Relaxed surfaces of HoTiGe (P4/nmm)

Miller indices refer to the conventional cell with roughly a = 4.0 Å, c = 7.6 Å. A slab's termination, or an adsorbate's site, needn't be the most stable one. Unless it was free, the lattice is the bulk crystal's, which may come from another functional.

A (001) slab (4 Ge, 4 Ho and 4 Ti atoms, net moment 2.4 μB), relaxed in r2SCAN:
12
Lattice="4.024 0 0 0 4.024 0 0 0 28.3439" pbc="T T F"
Ho 1.006 1.006 7.762
Ge 3.018 3.018 8.45
Ti 3.018 1.006 10.335
Ti 1.006 3.018 10.335
Ge 1.006 1.006 12.214
Ho 3.018 3.018 13.008
Ho 1.006 1.006 15.336
Ge 3.018 3.018 16.13
Ti 3.018 1.006 18.009
Ti 1.006 3.018 18.009
Ge 1.006 1.006 19.894
Ho 3.018 3.018 20.582

A (001) slab with O added as an adsorbate (16 Ge, 16 Ho, 1 O and 16 Ti atoms, net moment 9.9 μB), relaxed in r2SCAN with the first 24 atoms held:
49
Lattice="8.048 0 0 0 8.048 0 0 0 28.3439" pbc="T T F"
Ho 1.006 1.006 6.512
Ho 5.03 1.006 6.512
Ho 1.006 5.03 6.512
Ho 5.03 5.03 6.512
Ge 3.018 3.018 7.2
Ge 7.042 3.018 7.2
Ge 3.018 7.042 7.2
Ge 7.042 7.042 7.2
Ti 3.018 1.006 9.085
Ti 7.042 1.006 9.085
Ti 1.006 3.018 9.085
Ti 5.03 3.018 9.085
Ti 3.018 5.03 9.085
Ti 7.042 5.03 9.085
Ti 1.006 7.042 9.085
Ti 5.03 7.042 9.085
Ge 1.006 1.006 10.964
Ge 5.03 1.006 10.964
Ge 1.006 5.03 10.964
Ge 5.03 5.03 10.964
Ho 3.018 3.018 11.758
Ho 7.042 3.018 11.758
Ho 3.018 7.042 11.758
Ho 7.042 7.042 11.758
Ho 1.006 1.014 14.076
Ho 5.03 1.017 14.089
Ho 1.006 5.022 14.076
Ho 5.03 5.019 14.089
Ge 3.026 3.018 14.914
Ge 7.034 3.018 14.914
Ge 3.036 7.042 14.866
Ge 7.024 7.042 14.866
Ti 1.006 7.042 16.65
Ti 1.006 3.018 16.737
Ti 3.062 1.01 16.773
Ti 6.998 1.01 16.773
Ti 5.03 3.018 16.828
Ti 3.062 5.026 16.773
Ti 6.998 5.026 16.773
Ti 5.03 7.042 16.788
Ge 1.006 0.896 18.485
Ge 1.006 5.14 18.485
Ge 5.03 1.033 18.709
Ge 5.03 5.003 18.709
Ho 3.027 7.042 19.33
Ho 7.033 7.042 19.33
Ho 2.712 3.018 19.626
Ho 7.348 3.018 19.626
O 1.006 3.018 20.773

A (001) slab (16 Ge, 16 Ho and 16 Ti atoms, net moment 9.3 μB), relaxed in r2SCAN with the first 24 atoms held:
48
Lattice="8.048 0 0 0 8.048 0 0 0 28.3439" pbc="T T F"
Ho 1.006 1.006 6.512
Ho 5.03 1.006 6.512
Ho 1.006 5.03 6.512
Ho 5.03 5.03 6.512
Ge 3.018 3.018 7.2
Ge 7.042 3.018 7.2
Ge 3.018 7.042 7.2
Ge 7.042 7.042 7.2
Ti 3.018 1.006 9.085
Ti 7.042 1.006 9.085
Ti 1.006 3.018 9.085
Ti 5.03 3.018 9.085
Ti 3.018 5.03 9.085
Ti 7.042 5.03 9.085
Ti 1.006 7.042 9.085
Ti 5.03 7.042 9.085
Ge 1.006 1.006 10.964
Ge 5.03 1.006 10.964
Ge 1.006 5.03 10.964
Ge 5.03 5.03 10.964
Ho 3.018 3.018 11.758
Ho 7.042 3.018 11.758
Ho 3.018 7.042 11.758
Ho 7.042 7.042 11.758
Ho 1.006 1.006 14.087
Ho 5.03 1.006 14.087
Ho 1.006 5.03 14.087
Ho 5.03 5.03 14.087
Ge 3.016 3.018 14.88
Ge 7.044 3.018 14.88
Ge 3.017 7.042 14.88
Ge 7.043 7.042 14.88
Ti 3.018 1.006 16.758
Ti 7.042 1.006 16.758
Ti 1.006 3.018 16.759
Ti 5.03 3.018 16.756
Ti 3.018 5.03 16.758
Ti 7.042 5.03 16.758
Ti 1.006 7.042 16.759
Ti 5.03 7.042 16.758
Ge 1.006 1.006 18.641
Ge 5.03 1.006 18.645
Ge 1.006 5.03 18.641
Ge 5.03 5.03 18.645
Ho 3.022 3.018 19.33
Ho 7.038 3.018 19.33
Ho 3.019 7.042 19.331
Ho 7.041 7.042 19.331
